Relaxed structures: amorphous SiO2/HfO2 with an oxide layer of 50% Dy and 50% Zr

Each slab has the added oxide between SiO2 below and HfO2 above. Learned potentials melted, quenched and relaxed it. DFT then relaxed only its middle, for up to 12 steps.

A slab (Dy4Hf24O110Si24Zr4), relaxed in r2SCAN:
166
Lattice="10.5 0 0 0 10.5 0 0 0 29" pbc="T T F"
O 3.506 0.895 5.258
O 6.03 0.002 5.385
O 0.724 1.404 5.409
O 8.492 1.073 5.486
O 3.828 8.836 5.697
Si 4.524 10.298 5.921
Si 2.151 1.126 6.141
Si 7.138 0.727 6.331
Si 9.848 1.529 6.266
O 7.426 4.479 6.314
O 1.508 7.546 6.259
O 4.62 3.964 6.37
O 1.972 4.996 6.467
O 9.909 5.659 6.549
O 9.697 3.078 6.672
Si 2.565 8.672 6.741
O 6.497 2.115 6.902
Si 0.924 6.165 6.933
O 1.912 10.171 6.863
O 2.488 2.455 7.037
Si 6.124 3.7 6.973
Si 3.104 3.962 7.038
Si 8.919 4.444 7.02
O 7.571 10.186 7.515
O 4.598 0.019 7.559
O 9.974 0.565 7.579
O 3.237 8.404 8.216
Si 8.942 10.105 8.397
O 6.092 4.233 8.517
O 3.309 4.565 8.503
O 0.801 6.593 8.502
O 8.658 4.427 8.639
O 9.435 8.549 8.631
Si 4.135 9.627 8.844
Si 7.34 3.999 9.517
Si 0.111 7.767 9.459
O 4.571 6.31 9.645
O 5.299 8.815 9.698
O 8.896 0.301 9.847
O 7.374 2.428 9.835
O 1.211 8.893 9.792
O 3.253 10.474 9.88
Si 3.751 4.942 9.979
Si 4.695 7.587 10.587
Si 8.092 1.339 10.799
O 4.505 3.74 10.758
O 7.11 4.897 10.843
Si 2.321 9.469 10.762
O 2.595 5.44 11.032
O 10.118 7.373 10.963
O 3.38 8.291 11.313
O 6.996 0.355 11.513
O 8.89 2.147 11.932
O 5.414 6.853 11.895
O 1.676 10.304 11.965
Si 6.776 5.891 12.06
O 7.926 6.953 12.108
O 3.342 1.856 12.185
Si 4.447 3.067 12.266
Si 9.297 7.737 12.338
O 8.829 9.291 12.586
Si 2.569 5.347 12.659
O 5.834 2.604 12.816
Si 7.36 9.995 12.827
Si 2.634 0.65 12.973
O 3.739 4.27 13.179
O 1.213 4.671 13.169
O 6.209 8.925 13.161
O 6.678 5.064 13.451
O 2.969 6.684 13.503
O 3.622 10.056 13.64
Dy 7.828 2.736 13.68
O 9.979 7.241 13.703
Zr 4.512 8.176 13.799
O 7.369 0.497 14.127
O 1.81 1.247 14.228
Zr 0.605 3.038 14.273
O 9.428 4.262 14.474
O 9.637 1.767 14.706
O 5.148 6.625 14.948
Si 6.306 5.493 15.054
Zr 9.769 6.043 15.283
Dy 3.181 5.346 15.641
O 7.724 5.99 15.608
O 5.454 4.271 15.72
O 4.919 9.13 15.703
O 1.389 9.283 15.759
Dy 10.051 10.443 15.787
Dy 3.176 0.125 15.864
O 1.589 3.532 15.857
O 1.264 6.406 15.875
Hf 6.533 10.446 15.938
O 5.058 1.408 15.965
O 8.253 9.249 16.057
O 7.268 1.424 17.274
O 9.813 6.917 17.285
Hf 1.369 7.893 17.272
Zr 5.038 2.857 17.415
O 3.38 6.849 17.36
O 2.929 1.597 17.508
O 10.248 1.565 17.529
O 3.318 4.176 17.634
O 10.127 4.191 17.723
O 6.567 7.027 17.778
O 10.252 9.33 17.83
O 3.135 9.412 17.783
O 6.471 9.543 17.819
Hf 1.43 2.983 17.942
O 6.78 3.952 17.909
Hf 8.312 8.227 17.951
Hf 8.541 2.893 18.122
Hf 4.859 8.191 18.086
O 5.05 1.542 19.017
O 1.379 6.744 19.044
Hf 3.217 5.571 19.206
Hf 6.63 5.556 19.241
Hf 10.139 5.656 19.182
Hf 10.302 0.279 19.269
Hf 3.103 0.351 19.255
Hf 6.727 0.434 19.288
O 8.449 6.756 19.434
O 1.405 1.598 19.478
O 4.816 6.819 19.543
O 8.487 1.548 19.571
O 1.485 4.264 19.609
O 8.379 9.502 19.615
O 4.911 4.319 19.684
O 8.482 4.252 19.712
O 4.888 9.554 19.723
O 1.469 9.608 19.764
O 3.174 5.438 21.349
O 6.678 5.437 21.345
O 10.188 5.437 21.349
O 3.182 0.186 21.357
O 6.686 0.188 21.359
O 10.187 0.189 21.353
O 3.185 2.91 21.55
O 6.689 2.912 21.547
O 6.683 8.161 21.541
O 10.181 8.163 21.544
O 10.188 2.911 21.552
O 3.181 8.162 21.55
Hf 1.436 4.028 21.837
Hf 4.935 4.027 21.831
Hf 8.439 4.026 21.834
Hf 1.431 9.279 21.838
Hf 4.933 9.279 21.841
Hf 8.434 9.279 21.837
Hf 3.187 1.442 22.941
Hf 6.688 1.444 22.941
Hf 10.188 1.44 22.941
Hf 3.179 6.689 22.935
Hf 6.68 6.691 22.93
Hf 10.181 6.693 22.934
O 1.434 0.148 23.312
O 4.936 0.149 23.314
O 8.441 0.148 23.311
O 1.432 5.399 23.311
O 4.928 5.398 23.3
O 8.432 5.401 23.301
O 1.438 2.591 23.368
O 4.939 2.591 23.36
O 8.437 2.592 23.367
O 1.428 7.841 23.364
O 4.933 7.839 23.363
O 8.429 7.841 23.361

A slab (Dy4Hf24O110Si24Zr4), relaxed in r2SCAN:
166
Lattice="10.5 0 0 0 10.5 0 0 0 29" pbc="T T F"
O 4.682 3.587 5.366
O 5.248 6.187 5.444
O 3.889 1.062 5.45
O 7.399 4.626 5.478
O 4.439 8.883 5.54
O 2.062 2.992 5.803
O 0.279 1.008 5.883
Si 5.783 4.693 5.862
Si 3.622 2.554 6.089
O 9.86 3.636 6.054
O 8.658 9.953 6.139
O 9.553 6.292 6.212
Si 5.192 7.603 6.238
Si 4.602 10.347 6.248
O 6.201 0.14 6.415
Si 0.587 2.57 6.375
Si 8.778 4.847 6.379
O 6.732 8.081 6.515
O 0.325 8.695 6.65
Si 10.162 10.208 6.68
Si 7.301 9.563 6.918
Si 10.303 7.266 7.304
O 5.727 4.439 7.454
O 4.367 7.405 7.609
O 3.867 2.398 7.709
O 4.069 10.345 7.793
O 8.222 4.952 7.925
O 1.017 6.368 7.92
O 0.714 2.523 7.99
O 10.142 0.188 8.234
O 9.318 7.638 8.548
O 7.586 9.566 8.521
Si 6.739 4.906 8.612
Si 4.22 1.172 8.735
Si 10.347 1.604 9.002
O 5.836 1.419 9.139
Si 4.479 6.776 9.082
O 8.732 1.996 9.26
O 5.922 6.078 9.316
O 3.12 6.019 9.435
Si 1.549 6.472 9.45
Si 8.498 8.634 9.529
O 6.863 3.754 9.742
Si 7.165 2.167 9.79
O 1.337 7.958 10.034
O 3.322 1.057 10.058
O 4.683 8.063 10.07
O 0.695 1.509 10.361
O 0.754 5.429 10.398
O 7.406 7.909 10.516
O 9.59 9.271 10.543
O 2.434 3.451 10.601
Si 2.202 1.869 10.893
Si 5.917 8.291 11.067
Si 0.514 8.731 11.226
O 7.182 1.716 11.364
Si 1.59 4.546 11.471
O 5.979 9.841 11.467
O 1.371 9.857 11.939
Si 6.499 0.585 12.31
O 0.515 3.664 12.38
O 2.488 5.421 12.448
O 5.535 7.409 12.396
O 2.358 1.813 12.542
O 0.145 7.74 12.495
O 5.19 1.169 13.078
O 7.671 0.245 13.388
Si 1.173 2.551 13.395
O 7.368 5.806 13.483
O 0.148 1.313 13.727
Si 6.325 7.037 13.741
Dy 9.276 7.051 13.935
O 5.033 3.729 13.963
Dy 1.085 9.649 14.065
O 7.34 8.182 14.211
Zr 8.754 1.661 14.32
Si 5.128 2.163 14.347
Dy 3.197 6.128 14.277
O 2.939 8.35 14.387
O 8.94 3.626 14.728
O 1.499 3.308 14.771
Zr 6.851 4.299 14.852
O 5.341 6.587 14.947
O 6.694 2.162 15.014
O 9.691 8.906 14.952
O 4.315 1.592 15.608
O 5.843 9.917 15.748
O 1.748 5.852 15.808
O 9.396 5.956 15.836
Hf 3.865 9.389 15.811
Hf 7.854 9.415 15.789
Hf 0.201 4.39 15.918
O 2.208 -0.001 15.965
O 8.903 0.753 15.986
O 6.093 4.426 16.511
Zr 5.754 1.266 17.178
O 3.739 7.87 17.167
O 7.756 7.975 17.181
O 10.283 2.947 17.301
Dy 5.669 6.373 17.38
O 0.496 7.87 17.628
O 3.763 5.275 17.737
O 4.132 10.358 17.71
O 7.427 10.437 17.714
O 0.437 5.289 17.826
Hf 2.393 1.016 17.861
Hf 2.144 6.548 17.861
Hf 9.27 6.633 17.905
O 0.459 0.284 17.991
O 7.236 2.447 18.011
O 7.612 5.548 18.037
Zr 9.105 1.308 18.105
O 4.379 2.276 18.251
O 2.022 2.732 18.883
O 5.735 7.835 19.133
Hf 3.807 3.947 19.205
Hf 0.471 9.133 19.213
Hf 7.386 9.075 19.249
Hf 0.369 3.844 19.263
Hf 7.555 4.014 19.261
Hf 4.087 9.015 19.277
O 2.305 7.94 19.392
O 9.174 7.986 19.421
O 9.231 2.677 19.615
O 2.354 10.463 19.623
O 5.667 4.761 19.663
O 2.138 5.184 19.711
O 9.294 5.232 19.738
O 9.13 10.448 19.706
O 5.732 10.337 19.773
O 0.46 3.986 21.369
O 3.959 3.986 21.368
O 7.454 3.988 21.371
O 0.47 9.236 21.365
O 3.971 9.236 21.37
O 7.465 9.238 21.366
O 0.462 1.265 21.559
O 3.964 1.264 21.566
O 7.463 1.268 21.562
O 0.464 6.515 21.563
O 3.966 6.515 21.565
O 7.465 6.516 21.564
Hf 2.213 0.151 21.849
Hf 9.213 0.153 21.845
Hf 2.214 5.402 21.85
Hf 5.714 0.151 21.852
Hf 5.713 5.401 21.853
Hf 9.213 5.402 21.852
Hf 0.46 2.737 22.952
Hf 3.96 2.739 22.954
Hf 7.46 2.738 22.956
Hf 0.467 7.989 22.951
Hf 3.968 7.989 22.955
Hf 7.467 7.989 22.952
O 2.209 4.036 23.326
O 5.703 4.033 23.329
O 9.205 4.033 23.325
O 2.218 9.287 23.326
O 5.719 9.285 23.328
O 9.216 9.285 23.318
O 2.208 1.594 23.375
O 5.712 1.591 23.38
O 9.212 1.59 23.376
O 2.215 6.845 23.375
O 5.717 6.841 23.38
O 9.217 6.843 23.379

A slab (Dy4Hf24O110Si24Zr4), relaxed in r2SCAN:
166
Lattice="10.5 0 0 0 10.5 0 0 0 29" pbc="T T F"
O 6.951 3.549 5.206
O 6.337 0.711 5.276
O 8.089 6.135 5.532
O 4.456 2.57 5.577
O 9.718 8.455 5.589
Si 6.037 2.273 5.718
O 1.895 8.942 5.74
O 7.079 8.586 5.758
O 0.237 0.528 5.883
Si 8.378 7.651 6.124
O 2.039 2.406 6.213
Si 7.242 4.876 6.179
Si 0.393 9.435 6.182
O 4.548 9.423 6.248
Si 6.135 9.835 6.198
O 3.613 6.975 6.268
O 5.799 5.492 6.572
Si 3.227 8.515 6.595
O 9.952 2.892 6.704
Si 0.662 1.818 6.789
Si 3.451 2.865 6.832
O 3.433 4.455 7.115
Si 4.321 5.8 7.138
O 6.229 2.314 7.315
O 8.01 4.345 7.523
O 8.595 7.397 7.711
O 6.647 10.227 7.695
O 0.296 9.447 7.795
Si 8.977 3.139 7.987
O 3.767 2.085 8.25
O 2.76 8.645 8.169
Si 6.831 1.205 8.316
O 0.946 1.65 8.4
O 8.358 1.677 8.418
O 4.397 6.359 8.635
Si 1.286 8.733 8.857
O 0.512 7.299 9.033
Si 9.37 7.539 9.12
O 9.884 3.433 9.285
O 5.951 1.478 9.659
Si 4.316 1.587 9.714
Si 0.361 2.222 9.791
O 8.775 6.237 9.847
O 9.079 9.003 9.822
O 3.813 0.127 10.187
Si 4.138 6.389 10.253
O 1.565 9.379 10.295
O 10.27 0.977 10.642
O 1.478 2.992 10.654
O 3.069 5.212 10.707
O 3.704 7.893 10.709
O 4.024 2.722 10.865
O 5.519 5.989 11.022
Si 3.06 9.393 10.98
Si 9.237 10.194 10.978
O 7.899 0.491 11.326
Si 2.775 3.712 11.268
Si 8.958 5.604 11.306
O 8.602 4.07 11.4
O 10.296 6.23 11.985
O 7.834 6.541 12.193
O 9.802 9.332 12.245
Dy 7.647 2.435 12.252
Si 6.263 6.054 12.458
O 2.931 9.714 12.541
O 2.515 3.724 12.885
O 6.446 4.559 13.145
Zr 9.596 7.614 13.231
O 5.61 7.066 13.491
O 8.128 0.892 14.098
O 8.54 3.244 14.085
Si 2.143 3.227 14.386
Dy 1.948 10.229 14.353
O 0.515 8.325 14.547
O 8.142 8.626 14.5
O 9.207 5.82 14.555
O 2.979 1.892 14.76
O 0.567 3.085 14.811
Si 7.54 10.103 14.835
Zr 7.34 4.578 15.032
O 5.936 10.227 15.014
O 2.439 4.548 15.393
Dy 5.479 7.951 15.371
O 0.076 0.311 15.491
Zr 9.268 1.998 15.527
O 5.043 4.078 15.485
Dy 5.065 1.727 15.943
Zr 0.082 5.215 15.86
O 3.977 6.629 15.993
Si 3.897 5.056 16.082
O 7.024 6.475 16.092
O 7.116 2.769 16.173
Hf 9.964 8.851 16.177
O 3.148 9.917 16.155
O 8.191 10.162 16.366
O 9.108 4.003 16.57
O 10.328 6.925 16.731
O 3.677 1.736 17.741
O 3.708 4.641 17.677
O 0.777 9.218 17.699
O 0.944 4.587 17.815
O 6.163 1.183 17.901
O 8.821 1.557 17.914
O 6.134 8.549 17.859
Hf 2.396 10.477 17.863
O 1.137 1.617 17.978
Hf 7.378 6.787 18.015
O 6.312 4.936 18.056
Hf 7.768 3.433 18.232
O 8.758 8.375 18.242
Hf 2.373 3.246 18.363
Hf 7.622 10.277 18.36
O 8.699 5.464 18.711
O 3.841 10.094 19.236
O 3.903 6.785 19.441
Hf 4.998 1.499 19.488
Hf 10.239 1.529 19.486
Hf 4.9 5.044 19.462
Hf 10.43 4.993 19.497
Hf 10.427 8.687 19.487
Hf 4.976 8.413 19.553
O 9.202 3.261 19.693
O 3.838 3.271 19.808
O 9.109 10.33 19.765
O 6.42 3.084 19.873
O 0.713 6.839 19.927
O 6.433 6.823 19.932
O 1.182 3.27 20.019
O 6.334 10.25 20.009
O 1.175 10.283 19.959
O 5.207 1.519 21.626
O 10.458 1.518 21.62
O 5.207 5.018 21.627
O 10.458 5.019 21.621
O 5.208 8.518 21.626
O 10.459 8.518 21.622
O 2.485 1.513 21.822
O 7.733 1.514 21.822
O 2.485 5.014 21.82
O 7.734 5.014 21.821
O 2.486 8.514 21.818
O 7.736 8.513 21.822
Hf 1.373 3.264 22.105
Hf 6.621 3.264 22.11
Hf 1.372 6.763 22.104
Hf 6.622 6.763 22.11
Hf 1.373 10.263 22.105
Hf 6.622 10.262 22.111
Hf 3.958 1.512 23.211
Hf 9.21 1.513 23.206
Hf 3.957 5.013 23.21
Hf 9.209 5.013 23.207
Hf 3.958 8.512 23.209
Hf 9.21 8.512 23.208
O 0.005 3.265 23.577
O 2.812 3.264 23.632
O 5.254 3.265 23.584
O 8.065 3.264 23.632
O 0.006 6.766 23.579
O 2.812 6.763 23.632
O 5.253 6.766 23.584
O 8.064 6.762 23.635
O 0.005 10.267 23.578
O 2.813 10.263 23.633
O 5.253 10.265 23.583
O 8.065 10.263 23.634

A slab (Dy4Hf24O110Si24Zr4), relaxed in r2SCAN:
166
Lattice="10.5 0 0 0 10.5 0 0 0 29" pbc="T T F"
O 7.549 8.555 5.089
O 10.416 8.448 5.226
O 9.002 6.321 5.27
O 5.518 10.246 5.433
O 6.22 2.295 5.62
Si 8.935 7.883 5.63
O 3.552 1.296 5.73
O 8.865 1.651 5.813
O 2.268 9.375 5.842
O 2.024 6.709 5.883
O 0.997 1.225 5.959
O 0.493 4.634 6.029
Si 5.123 1.172 6.111
O 8.237 4.099 6.08
Si 1.264 8.144 6.129
Si 6.49 9.203 6.168
Si 7.66 2.62 6.332
Si 9.44 5.14 6.298
Si 2.34 0.419 6.364
Si 1.809 5.321 6.749
Si 10.136 1.412 6.784
O 5.609 8.139 7.023
O 3.163 4.462 7.051
O 8.773 8.165 7.238
O 7.305 10.165 7.216
O 9.89 0.076 7.662
O 5.156 1.197 7.748
O 0.75 8.021 7.678
O 10.246 2.674 7.812
O 9.471 5.821 7.776
O 7.465 2.416 7.936
Si 8.641 9.618 7.94
O 2.434 0.303 7.974
O 1.423 5.681 8.302
O 5.323 3.706 8.448
Si 4.047 4.688 8.443
O 4.529 6.225 8.454
Si 0.167 6.698 8.475
Si 5.025 7.752 8.499
Si 6.013 2.256 8.645
O 3.753 8.69 8.915
Si 2.794 9.916 9.255
Si 10.293 2.729 9.461
O 6.248 7.796 9.529
O 8.249 9.504 9.527
O 1.198 2.014 9.851
O 3.358 4.363 9.871
O 10.201 7.154 9.91
O 1.52 9.305 10.047
O 6.339 1.792 10.146
O 9.036 1.974 10.137
O 10.338 4.17 10.216
O 3.372 0.528 10.338
Si 7.151 8.73 10.494
Si 2.22 1.495 10.971
Si 7.675 2.258 10.997
Si 9.642 7.374 11.4
O 8.084 7.78 11.446
O 6.096 9.522 11.406
Si 3.139 4.275 11.469
O 7.429 3.701 11.603
Si 1.403 9.344 11.679
O 2.888 2.682 11.808
Si 0.166 4.619 11.759
O 1.744 5.055 11.78
O 1.295 0.514 11.947
O 9.811 5.949 12.143
O 0.022 8.583 12.051
O 7.874 1.159 12.223
O 2.718 8.789 12.377
O 4.244 4.869 12.477
O 10.359 3.47 12.881
Zr 4.689 9.356 12.895
Dy 6.343 4.487 13.3
O 4.822 7.633 13.51
Dy 10.345 1.18 13.613
Si 7.195 1.065 13.7
O 6.39 2.445 13.959
O 6.08 10.455 14.097
Dy 3.265 6.154 14.218
O 3.557 0.292 14.298
O 8.499 0.645 14.55
O 1.129 5.568 14.455
O 0.792 10.028 14.502
O 8.334 5.102 14.75
Hf 10.27 4.361 14.872
O 5.513 5.556 15.132
O 4.07 3.315 15.286
O 0.186 2.354 15.39
Zr 4.827 1.491 15.478
Hf 2.293 10.004 15.59
O 7.364 7.992 15.749
O 2.958 8.121 15.7
Hf 7.258 6.118 16.132
O 6.628 1.43 16.348
Dy 7.818 9.94 16.309
O 2.913 5.615 16.434
Zr 4.651 4.531 16.808
O 4.357 0.048 16.937
O 10.485 4.273 16.924
O 1.437 0.523 17.13
O 6.682 4.239 17.186
Hf 0.127 2.187 17.478
Hf 3.285 7.399 17.5
O 5.273 6.73 17.556
O 4.641 2.668 17.66
O 9.534 9.796 17.662
O 8.736 2.126 17.973
Hf 6.81 2.413 18.015
O 8.274 6.382 17.991
O 1.23 7.033 17.959
Hf 1.482 4.994 18.067
O 6.952 0.023 18.396
O 1.726 2.996 18.448
O 3.438 4.852 18.744
O 3.147 8.989 18.67
Hf 1.533 10.267 19.015
Hf 4.861 10.33 18.958
Hf 9.886 7.059 19.143
Zr 6.581 6.854 19.229
O 3.092 0.971 19.441
Hf 3.633 2.907 19.413
Hf 8.778 10.19 19.385
O 0.149 1.117 19.518
O 5.565 1.76 19.718
O 0.292 5.303 19.66
O 8.251 8.277 19.67
O 5.57 8.58 19.71
O 6.026 5.105 19.795
O 0.35 8.758 19.763
O 4.302 3.326 21.371
O 9.554 3.33 21.361
O 4.303 6.823 21.37
O 9.554 6.822 21.36
O 4.307 10.323 21.369
O 9.557 10.322 21.36
O 1.582 3.318 21.562
O 6.829 3.322 21.566
O 1.582 6.818 21.565
O 6.831 6.821 21.566
O 1.584 10.319 21.559
O 6.832 10.321 21.561
Hf 0.472 1.567 21.845
Hf 0.468 5.068 21.848
Hf 0.471 8.567 21.845
Hf 5.719 1.57 21.854
Hf 5.717 5.072 21.856
Hf 5.72 8.572 21.854
Hf 8.306 3.321 22.948
Hf 8.308 6.819 22.949
Hf 8.308 10.319 22.946
Hf 3.052 3.317 22.955
Hf 3.054 6.817 22.955
Hf 3.054 10.317 22.952
O 4.35 1.571 23.326
O 9.602 1.573 23.314
O 4.347 5.072 23.329
O 9.6 5.073 23.322
O 4.349 8.57 23.326
O 9.602 8.57 23.317
O 1.907 1.566 23.376
O 7.162 1.57 23.376
O 1.906 5.066 23.378
O 7.16 5.071 23.379
O 1.907 8.569 23.376
O 7.161 8.572 23.377

A slab (Dy4Hf24O110Si24Zr4), relaxed in r2SCAN:
166
Lattice="10.5 0 0 0 10.5 0 0 0 29" pbc="T T F"
O 5.884 4.93 5.122
O 6.747 2.186 5.208
O 7.482 9.965 5.274
O 4.007 6.961 5.407
O 6.456 7.503 5.42
O 4.28 2.982 5.571
O 2.08 8.963 5.615
O 2.395 1.121 5.69
O 1.597 6.34 5.744
Si 5.82 3.424 5.778
O 1.711 3.65 5.774
Si 5.43 6.338 5.85
Si 7.099 0.85 6.075
Si 2.645 7.499 6.096
O 8.898 7.745 6.133
Si 7.484 8.54 6.086
Si 2.865 2.581 6.211
O 9.919 5.189 6.194
Si 1.023 4.974 6.386
Si 1.762 10.338 6.445
O 0.201 0.15 6.774
O 5.765 0.5 6.974
Si 9.241 6.435 7.023
O 8.332 1.097 7.095
O 6.34 3.605 7.319
O 5.428 6.012 7.465
O 7.07 8.876 7.634
O 7.943 5.783 7.714
O 2.886 7.628 7.701
O 3.097 2.569 7.811
Si 9.657 0.679 7.905
O 2.472 10.2 7.889
O 1.308 4.886 7.988
Si 6.574 5.019 8.102
O 10.321 6.966 8.144
Si 6.027 9.979 8.225
Si 3.154 8.936 8.623
O 10.076 2.051 8.699
O 4.735 9.194 8.753
Si 0.429 5.751 9.04
O 9.314 10.119 9.102
Si 3.08 2.627 9.435
O 6.757 0.083 9.538
O 9.926 4.559 9.519
O 6.45 4.845 9.684
Si 0.008 3.07 9.851
O 1.606 2.97 9.978
O 4.113 3.713 10.032
O 3.507 1.175 10.074
O 2.68 9.067 10.178
Si 8.154 10.089 10.269
O 1.034 6.411 10.352
Si 5.112 4.845 10.668
O 4.491 6.312 10.759
Si 3.083 10.42 11.025
O 8.026 8.763 11.148
O 9.866 2.81 11.298
O 8.353 0.751 11.393
Si 0.644 5.939 11.863
O 4.362 10.045 12
O 1.907 0.303 12.062
O 5.737 4.408 12.103
O 9.553 5.703 12.145
O 1.568 4.653 12.169
Si 8.912 1.964 12.266
Dy 4.742 7.6 12.409
Zr 7.698 5.015 12.706
O 7.632 2.804 12.794
O 6.841 6.9 12.834
O 1.244 7.142 12.773
Dy 5.647 1.156 13.032
Zr 8.01 8.59 13.245
O 9.809 1.538 13.542
O 3.562 2.305 13.454
O 3.646 6.022 13.568
O 9.936 8.859 13.568
O 6.915 10.124 13.585
Zr 2.706 4.119 13.662
Zr 2.565 0.438 13.94
Si 0.705 7.99 14.02
O 0.831 3.615 14.484
O 1.884 9.032 14.521
O 8.212 5.161 14.589
O 4.389 0.088 14.718
O 4.875 7.779 14.721
Si 0.08 2.197 14.789
O 1.193 1.111 15.238
Si 4.015 6.342 15.166
O 0.361 7.108 15.347
O 7.844 8.027 15.435
O 3.1 4.853 15.575
O 5.375 5.449 15.663
O 9.627 2.622 16.028
Dy 10.244 5.037 15.976
Hf 7.192 6.238 16.043
Hf 4.404 9.194 16.193
O 3.285 7.23 16.418
O 9.321 10.152 16.391
Dy 0.815 9.23 16.672
O 3.354 2.414 16.977
Hf 4.521 3.981 16.992
O 2.838 10.014 17.071
Hf 7.74 9.177 17.244
O 8.464 5.369 17.263
O 5.815 9.991 17.297
O 6.392 7.442 17.535
Hf 9.483 1.326 17.606
O 6.389 3.671 17.571
O 1.08 4.889 17.683
O 0.659 0.499 18.143
O 7.845 0.532 18.286
Hf 2.602 1.242 18.305
Hf 2.589 6.46 18.274
O 0.981 7.787 18.303
O 3.992 5.056 18.453
O 8.852 8.295 18.629
O 9.427 3.017 18.779
Hf 7.674 4.182 19.013
O 3.857 7.74 19.109
O 4.212 0.833 19.247
Hf 6.111 0.648 19.422
Hf 0.546 4.079 19.454
Hf 5.736 7.465 19.459
Hf 10.113 7.23 19.649
O 9.414 5.432 19.706
O 1.763 2.504 19.762
O 6.779 5.789 19.912
O 6.605 9.236 19.928
O 6.951 2.422 19.959
O 1.541 5.873 20.002
O 0.392 0.575 21.597
O 5.643 0.572 21.599
O 0.388 4.062 21.608
O 5.639 4.062 21.601
O 0.39 7.561 21.597
O 5.641 7.562 21.595
O 2.917 0.565 21.788
O 8.167 0.569 21.796
O 2.913 4.061 21.802
O 8.164 4.065 21.805
O 2.913 7.559 21.786
O 8.164 7.567 21.793
Hf 1.797 2.312 22.087
Hf 7.048 2.316 22.089
Hf 1.796 5.809 22.087
Hf 7.049 5.815 22.084
Hf 1.801 9.313 22.075
Hf 7.051 9.317 22.083
Hf 4.383 0.562 23.179
Hf 9.636 0.566 23.182
Hf 4.384 4.06 23.184
Hf 9.632 4.064 23.191
Hf 4.381 7.559 23.174
Hf 9.633 7.565 23.18
O 0.424 9.317 23.542
O 5.672 9.313 23.546
O 0.424 2.312 23.561
O 3.233 2.308 23.613
O 5.672 2.314 23.559
O 8.485 2.315 23.618
O 0.423 5.817 23.558
O 3.234 5.815 23.61
O 5.672 5.814 23.551
O 8.483 5.82 23.612
O 3.234 9.31 23.6
O 8.485 9.316 23.611
